Relaxed structures from a DFT study of Fe on Si's site at the Lomer edge dislocation in Si (Fd-3m)

They can include metastable forms and reference structures, such as a clean host or a free molecule. Learned potentials proposed many of the starting structures, and made any amorphous part.

The defect in the dipole's cell (FeSi559, charge -2, net moment 2.2 μB), relaxed in r2SCAN:
560
Lattice="19.118 -19.3038 -1.9265 19.1181 19.3038 1.9234 0 0 15.3992" pbc="T T T"
Si 19.199 -17.246 -0.001
Si 21.215 -15.863 -0.003
Si 17.39 -15.838 -0.002
Si 15.897 -11.672 -0.001
Si 19.631 -11.731 -0.003
Si 23.471 -11.727 -0.004
Si 12.129 -11.55 -0.002
Si 25.452 -10.362 -0.003
Si 14.053 -10.283 -0.002
Si 17.786 -10.309 -0.002
Si 21.555 -10.337 -0.005
Si 8.275 -6.474 -0.001
Si 12.124 -6.463 -0.001
Si 15.848 -6.277 -0.002
Si 19.546 -6.171 -0.005
Si 23.404 -6.154 -0.005
Si 27.359 -6.041 -0.004
Si 31.275 -6.035 -0.002
Si 10.196 -5.238 -0.001
Si 6.491 -5.025 -0.001
Si 13.907 -5.01 -0.001
Si 17.603 -4.775 -0.004
Si 21.408 -4.779 -0.004
Si 25.309 -4.743 -0.004
Si 33.338 -4.74 -0.001
Si 29.318 -4.571 -0.002
Si 9.008 -1.242 -0.001
Si 11.392 -1.237 0.001
Si 5.411 -0.765 0
Si 1.54 -0.709 0
Si 14.995 -0.735 -0.004
Si 22.719 -0.726 0
Si 35.905 -0.665 -0.002
Si 26.693 -0.56 -0.002
Si 18.981 -0.458 -0.006
Si 31.963 -0.542 -0.002
Si 18.849 -18.591 1.924
Si 17.58 -14.48 1.923
Si 21.396 -14.491 1.922
Si 19.532 -13.101 1.921
Si 23.397 -13.13 1.92
Si 15.827 -12.986 1.924
Si 10.196 -9.011 1.923
Si 14.06 -8.994 1.921
Si 17.791 -8.969 1.921
Si 21.557 -8.944 1.919
Si 25.451 -8.927 1.921
Si 29.313 -8.926 1.924
Si 8.258 -7.753 1.923
Si 12.128 -7.742 1.923
Si 15.904 -7.602 1.918
Si 23.476 -7.559 1.919
Si 19.635 -7.546 1.918
Si 27.383 -7.483 1.924
Si 10.201 -3.99 1.924
Si 6.587 -3.722 1.924
Si 13.825 -3.704 1.921
Si 17.447 -3.378 1.894
Si 21.244 -3.401 1.917
Si 25.196 -3.364 1.935
Si 33.465 -3.341 1.924
Si 29.32 -3.111 1.926
Si 8.51 -2.478 1.923
Si 11.891 -2.474 1.925
Si 4.987 -2.1 1.925
Si 15.422 -2.075 1.914
Si 23.126 -2.039 1.908
Si 35.57 -2.02 1.923
Si 19.268 -1.944 1.877
Si 27.08 -1.904 1.924
Si 31.57 -1.894 1.924
Si 7.938 1.898 1.924
Si 12.439 1.9 1.925
Si 3.938 2.024 1.924
Si 16.418 2.044 1.926
Si 20.166 1.974 1.917
Si 24.084 2.059 1.899
Si 34.521 2.104 1.922
Si 27.612 2.472 1.918
Si 31 2.485 1.925
Si 10.19 3.114 1.925
Si 6.043 3.345 1.923
Si 22.042 3.35 1.892
Si 14.325 3.355 1.931
Si 25.673 3.697 1.919
Si 32.923 3.727 1.924
Si 29.301 3.99 1.922
Si 8.257 7.487 1.923
Si 12.125 7.485 1.926
Si 19.872 7.548 1.923
Si 16.027 7.57 1.926
Si 23.6 7.599 1.917
Si 27.376 7.741 1.921
Si 10.194 8.93 1.925
Si 14.053 8.937 1.926
Si 17.952 8.949 1.926
Si 21.717 8.971 1.923
Si 25.444 8.993 1.921
Si 29.308 9.01 1.922
Si 23.681 12.99 1.923
Si 16.11 13.135 1.926
Si 19.975 13.105 1.925
Si 18.112 14.496 1.925
Si 21.927 14.485 1.924
Si 18.258 3.456 1.95
Si 19.199 -17.246 3.848
Si 21.216 -15.863 3.846
Si 17.39 -15.838 3.848
Si 15.897 -11.671 3.848
Si 19.631 -11.731 3.846
Si 23.471 -11.727 3.845
Si 12.129 -11.55 3.847
Si 25.451 -10.363 3.846
Si 14.053 -10.283 3.845
Si 17.786 -10.308 3.846
Si 21.555 -10.337 3.844
Si 8.273 -6.478 3.85
Si 12.123 -6.464 3.847
Si 15.851 -6.274 3.834
Si 19.542 -6.175 3.84
Si 23.403 -6.158 3.844
Si 31.275 -6.035 3.849
Si 10.195 -5.24 3.849
Si 6.491 -5.026 3.849
Si 13.907 -5.011 3.844
Si 17.607 -4.768 3.821
Si 21.405 -4.786 3.836
Si 33.338 -4.74 3.849
Si 29.318 -4.573 3.849
Si 9.006 -1.243 3.849
Si 5.41 -0.765 3.85
Si 14.985 -0.755 3.846
Si 22.72 -0.68 3.827
Si 35.904 -0.666 3.848
Si 26.663 -0.55 3.844
Si 31.961 -0.541 3.848
Si 7.546 0.545 3.849
Si 12.845 0.55 3.849
Si 3.603 0.669 3.849
Si 16.788 0.683 3.845
Si 24.522 0.759 3.844
Si 34.096 0.769 3.847
Si 28.117 1.244 3.846
Si 30.5 1.247 3.848
Si 10.19 4.576 3.85
Si 6.17 4.744 3.848
Si 21.904 4.76 3.818
Si 25.598 5.009 3.84
Si 33.017 5.03 3.849
Si 29.308 5.24 3.846
Si 8.232 6.04 3.849
Si 19.971 6.177 3.847
Si 23.653 6.273 3.835
Si 27.38 6.464 3.845
Si 31.23 6.476 3.846
Si 21.721 10.311 3.847
Si 25.452 10.284 3.845
Si 19.877 11.736 3.849
Si 23.61 11.675 3.847
Si 22.118 15.842 3.849
Si 20.309 17.25 3.849
Si 27.361 -6.044 3.854
Si 25.311 -4.751 3.854
Si 11.389 -1.241 3.851
Si 1.54 -0.709 3.851
Si 18.855 -0.701 3.853
Si 20.656 0.729 3.864
Si 14.205 4.749 3.855
Si 18.084 4.822 3.862
Si 12.15 6.042 3.853
Si 16.094 6.181 3.859
Si 17.953 10.342 3.85
Si 14.054 10.372 3.851
Si 16.036 11.732 3.851
Si 12.131 11.823 3.85
Si 18.293 15.868 3.85
Si 18.849 -18.591 5.773
Si 17.581 -14.48 5.773
Si 21.396 -14.491 5.772
Si 19.532 -13.099 5.771
Si 23.397 -13.13 5.77
Si 15.827 -12.985 5.773
Si 10.195 -9.012 5.773
Si 14.06 -8.993 5.767
Si 17.789 -8.97 5.77
Si 21.555 -8.945 5.768
Si 25.45 -8.929 5.771
Si 29.313 -8.927 5.775
Si 8.254 -7.758 5.774
Si 12.127 -7.742 5.772
Si 15.905 -7.599 5.761
Si 23.474 -7.561 5.769
Si 19.633 -7.547 5.766
Si 27.383 -7.486 5.776
Si 10.195 -3.993 5.774
Si 6.584 -3.723 5.774
Si 13.813 -3.714 5.773
Si 17.397 -3.45 5.769
Si 21.22 -3.429 5.768
Si 25.164 -3.342 5.768
Si 33.462 -3.34 5.774
Si 29.31 -3.108 5.773
Si 8.507 -2.478 5.773
Si 11.885 -2.478 5.775
Si 4.985 -2.1 5.775
Si 15.411 -2.091 5.77
Si 19.206 -2.047 5.773
Si 23.061 -2.016 5.764
Si 35.568 -2.02 5.773
Si 27.058 -1.893 5.772
Si 31.566 -1.893 5.773
Si 7.94 1.897 5.774
Si 12.448 1.897 5.775
Si 3.939 2.024 5.774
Si 16.445 2.025 5.774
Si 20.298 2.049 5.788
Si 24.096 2.091 5.77
Si 34.522 2.104 5.772
Si 27.621 2.48 5.771
Si 31 2.481 5.773
Si 10.195 3.113 5.775
Si 6.045 3.345 5.772
Si 14.342 3.347 5.777
Si 18.286 3.44 5.778
Si 22.108 3.451 5.775
Si 25.692 3.716 5.771
Si 32.922 3.726 5.773
Si 29.31 3.996 5.773
Si 8.256 7.487 5.773
Si 12.126 7.486 5.777
Si 16.025 7.577 5.78
Si 19.877 7.551 5.771
Si 23.601 7.599 5.761
Si 27.376 7.742 5.77
Si 10.194 8.93 5.776
Si 14.051 8.941 5.779
Si 17.953 8.95 5.775
Si 21.72 8.975 5.772
Si 25.444 8.994 5.767
Si 29.308 9.011 5.771
Si 23.681 12.989 5.773
Si 16.111 13.135 5.776
Si 19.976 13.104 5.775
Si 18.113 14.495 5.775
Si 21.928 14.484 5.774
Si 19.199 -17.246 7.698
Si 21.216 -15.863 7.696
Si 17.39 -15.837 7.697
Si 15.897 -11.669 7.698
Si 19.63 -11.73 7.696
Si 23.47 -11.727 7.695
Si 12.133 -11.544 7.7
Si 25.45 -10.363 7.696
Si 10.191 -10.292 7.7
Si 14.058 -10.275 7.698
Si 17.785 -10.306 7.697
Si 21.553 -10.336 7.695
Si 8.27 -6.479 7.699
Si 12.118 -6.468 7.698
Si 15.833 -6.301 7.697
Si 19.537 -6.186 7.695
Si 23.399 -6.161 7.695
Si 27.351 -6.035 7.696
Si 31.272 -6.034 7.699
Si 10.191 -5.242 7.699
Si 6.489 -5.026 7.699
Si 13.902 -5.017 7.698
Si 17.585 -4.807 7.695
Si 21.401 -4.796 7.695
Si 25.292 -4.734 7.695
Si 33.336 -4.74 7.699
Si 29.312 -4.57 7.698
Si 9.005 -1.244 7.699
Si 11.389 -1.242 7.7
Si 5.41 -0.766 7.7
Si 14.984 -0.761 7.696
Si 1.54 -0.709 7.7
Si 18.852 -0.707 7.696
Si 22.721 -0.674 7.696
Si 35.903 -0.665 7.698
Si 26.661 -0.545 7.697
Si 31.96 -0.541 7.698
Si 7.546 0.545 7.699
Si 12.847 0.548 7.699
Si 3.603 0.67 7.699
Si 16.789 0.676 7.7
Si 20.66 0.712 7.699
Si 24.524 0.765 7.699
Si 34.096 0.769 7.697
Si 28.117 1.246 7.697
Si 30.501 1.248 7.698
Si 10.192 4.575 7.699
Si 6.17 4.744 7.698
Si 14.213 4.743 7.701
Si 18.103 4.808 7.7
Si 21.922 4.81 7.701
Si 25.604 5.018 7.698
Si 33.017 5.029 7.698
Si 29.314 5.243 7.698
Si 8.233 6.039 7.698
Si 12.155 6.038 7.7
Si 16.104 6.172 7.701
Si 19.971 6.191 7.701
Si 23.673 6.303 7.699
Si 27.387 6.469 7.698
Si 31.235 6.481 7.698
Si 17.955 10.341 7.701
Si 21.723 10.31 7.699
Si 25.448 10.276 7.699
Si 14.051 10.376 7.701
Si 16.037 11.732 7.701
Si 19.878 11.735 7.7
Si 23.611 11.674 7.698
Si 12.13 11.825 7.701
Si 22.116 15.841 7.699
Si 18.291 15.867 7.7
Si 20.307 17.25 7.699
Si 18.849 -18.591 9.623
Si 17.58 -14.479 9.622
Si 21.395 -14.491 9.621
Si 19.532 -13.1 9.621
Si 23.396 -13.13 9.62
Si 15.827 -12.984 9.622
Si 10.196 -9.01 9.626
Si 14.061 -8.992 9.629
Si 17.789 -8.97 9.624
Si 21.555 -8.945 9.621
Si 25.45 -8.929 9.621
Si 29.313 -8.927 9.62
Si 8.258 -7.753 9.627
Si 12.128 -7.741 9.626
Si 15.905 -7.599 9.634
Si 23.474 -7.561 9.622
Si 19.633 -7.548 9.624
Si 27.383 -7.486 9.618
Si 10.195 -3.993 9.624
Si 6.584 -3.723 9.624
Si 13.812 -3.714 9.624
Si 17.397 -3.451 9.62
Si 21.219 -3.429 9.621
Si 25.163 -3.341 9.622
Si 33.462 -3.34 9.624
Si 29.31 -3.108 9.623
Si 8.507 -2.478 9.624
Si 11.885 -2.478 9.625
Si 4.985 -2.1 9.624
Si 15.41 -2.091 9.623
Si 19.205 -2.047 9.62
Si 23.06 -2.015 9.629
Si 35.568 -2.02 9.623
Si 27.058 -1.893 9.623
Si 31.566 -1.893 9.623
Si 7.94 1.897 9.623
Si 12.448 1.897 9.623
Si 3.938 2.024 9.623
Si 16.444 2.026 9.624
Si 20.298 2.049 9.608
Si 24.095 2.091 9.628
Si 34.521 2.104 9.622
Si 27.62 2.48 9.623
Si 30.999 2.481 9.624
Si 10.195 3.113 9.624
Si 6.045 3.345 9.622
Si 14.342 3.347 9.626
Si 18.285 3.44 9.623
Si 22.108 3.451 9.627
Si 25.692 3.716 9.624
Si 32.922 3.726 9.622
Si 29.31 3.995 9.623
Si 8.256 7.487 9.623
Si 12.126 7.485 9.623
Si 16.024 7.578 9.621
Si 19.877 7.551 9.63
Si 23.6 7.598 9.637
Si 27.377 7.742 9.626
Si 10.195 8.927 9.623
Si 14.051 8.941 9.622
Si 17.953 8.95 9.628
Si 21.72 8.974 9.626
Si 25.444 8.994 9.63
Si 23.68 12.989 9.623
Si 16.109 13.135 9.626
Si 19.974 13.104 9.625
Si 18.111 14.495 9.625
Si 21.927 14.484 9.624
Si 19.199 -17.246 11.548
Si 21.215 -15.863 11.546
Si 17.389 -15.838 11.547
Si 15.897 -11.672 11.549
Si 19.631 -11.731 11.547
Si 23.471 -11.727 11.545
Si 25.451 -10.363 11.546
Si 17.786 -10.308 11.549
Si 21.554 -10.337 11.546
Si 19.541 -6.175 11.549
Si 23.402 -6.157 11.546
Si 27.361 -6.044 11.539
Si 31.276 -6.037 11.546
Si 6.491 -5.025 11.549
Si 25.309 -4.749 11.538
Si 33.337 -4.74 11.549
Si 29.318 -4.574 11.545
Si 9.006 -1.243 11.549
Si 11.389 -1.241 11.549
Si 5.41 -0.765 11.549
Si 14.984 -0.755 11.547
Si 1.54 -0.709 11.55
Si 18.852 -0.702 11.539
Si 35.904 -0.665 11.548
Si 31.96 -0.541 11.548
Si 7.546 0.545 11.548
Si 12.845 0.551 11.55
Si 3.603 0.67 11.548
Si 20.653 0.729 11.532
Si 34.096 0.769 11.547
Si 28.117 1.244 11.548
Si 30.5 1.247 11.549
Si 10.189 4.576 11.548
Si 6.169 4.744 11.547
Si 14.204 4.75 11.546
Si 18.082 4.824 11.536
Si 33.017 5.031 11.546
Si 29.31 5.242 11.549
Si 8.231 6.039 11.548
Si 12.15 6.041 11.548
Si 16.092 6.182 11.542
Si 31.232 6.479 11.547
Si 14.054 10.371 11.55
Si 23.61 11.675 11.549
Si 12.131 11.822 11.549
Si 22.116 15.842 11.549
Si 20.307 17.25 11.548
Si 12.128 -11.55 11.55
Si 14.053 -10.283 11.551
Si 8.275 -6.475 11.551
Si 12.124 -6.464 11.55
Si 15.851 -6.274 11.561
Si 10.196 -5.238 11.55
Si 13.907 -5.01 11.553
Si 17.606 -4.768 11.569
Si 21.404 -4.786 11.555
Si 22.718 -0.679 11.565
Si 26.663 -0.549 11.551
Si 16.786 0.684 11.554
Si 24.521 0.759 11.554
Si 21.902 4.757 11.585
Si 25.597 5.009 11.556
Si 19.971 6.177 11.555
Si 23.652 6.271 11.564
Si 27.38 6.464 11.55
Si 17.952 10.342 11.552
Si 21.721 10.311 11.551
Si 25.452 10.283 11.552
Si 16.036 11.732 11.551
Si 19.877 11.735 11.55
Si 18.291 15.868 11.55
Si 18.253 3.458 13.449
Si 18.85 -18.591 13.473
Si 17.58 -14.481 13.472
Si 21.396 -14.491 13.471
Si 19.532 -13.101 13.471
Si 23.397 -13.13 13.47
Si 15.826 -12.987 13.473
Si 10.196 -9.01 13.474
Si 14.06 -8.994 13.474
Si 17.79 -8.969 13.473
Si 21.557 -8.944 13.47
Si 25.451 -8.928 13.471
Si 29.313 -8.926 13.471
Si 8.258 -7.753 13.475
Si 12.128 -7.742 13.474
Si 15.904 -7.602 13.477
Si 23.476 -7.559 13.471
Si 19.635 -7.546 13.473
Si 27.383 -7.484 13.47
Si 10.202 -3.989 13.474
Si 6.587 -3.721 13.474
Si 13.825 -3.704 13.476
Si 17.445 -3.38 13.495
Si 21.242 -3.4 13.473
Si 25.194 -3.361 13.457
Si 33.465 -3.34 13.474
Si 29.32 -3.111 13.469
Si 8.51 -2.477 13.474
Si 11.892 -2.473 13.476
Si 4.987 -2.1 13.474
Si 15.421 -2.076 13.478
Si 23.123 -2.036 13.487
Si 35.57 -2.02 13.473
Si 19.264 -1.947 13.515
Si 27.079 -1.904 13.47
Si 31.57 -1.894 13.473
Si 7.938 1.898 13.473
Si 12.438 1.901 13.472
Si 3.938 2.024 13.473
Si 16.414 2.046 13.47
Si 20.156 1.976 13.476
Si 24.084 2.058 13.5
Si 34.52 2.104 13.472
Si 27.612 2.473 13.476
Si 31 2.485 13.471
Si 10.19 3.113 13.474
Si 6.043 3.345 13.472
Si 22.039 3.346 13.512
Si 14.323 3.356 13.471
Si 25.672 3.697 13.477
Si 32.923 3.728 13.47
Si 29.302 3.991 13.472
Si 8.256 7.487 13.473
Si 12.125 7.485 13.473
Si 19.872 7.548 13.478
Si 16.027 7.57 13.476
Si 23.6 7.598 13.48
Si 27.376 7.741 13.475
Si 10.195 8.929 13.473
Si 14.052 8.937 13.475
Si 17.951 8.949 13.476
Si 21.717 8.971 13.475
Si 25.444 8.993 13.476
Si 29.308 9.01 13.474
Si 23.681 12.99 13.474
Si 16.11 13.135 13.476
Si 19.975 13.105 13.475
Si 18.112 14.496 13.475
Si 21.927 14.484 13.474
Si 7.546 0.546 15.398
Si 12.847 0.556 15.399
Si 3.604 0.67 15.398
Si 16.795 0.715 15.397
Si 24.541 0.69 15.399
Fe 20.858 0.803 15.395
Si 34.097 0.769 15.396
Si 28.133 1.237 15.396
Si 30.511 1.253 15.398
Si 10.189 4.576 15.399
Si 6.17 4.744 15.397
Si 14.204 4.747 15.4
Si 18.092 4.8 15.4
Si 21.898 4.762 15.401
Si 25.596 5.007 15.398
Si 33.016 5.028 15.397
Si 29.308 5.239 15.397
Si 8.231 6.04 15.398
Si 12.15 6.041 15.4
Si 16.101 6.168 15.401
Si 19.965 6.175 15.4
Si 23.651 6.27 15.398
Si 27.379 6.462 15.398
Si 31.23 6.475 15.397
Si 17.952 10.342 15.401
Si 21.72 10.311 15.399
Si 25.452 10.284 15.398
Si 14.053 10.372 15.4
Si 16.036 11.732 15.4
Si 19.877 11.735 15.399
Si 23.61 11.675 15.398
Si 12.131 11.822 15.399
Si 22.118 15.842 15.399
Si 18.292 15.868 15.4
Si 20.309 17.25 15.398
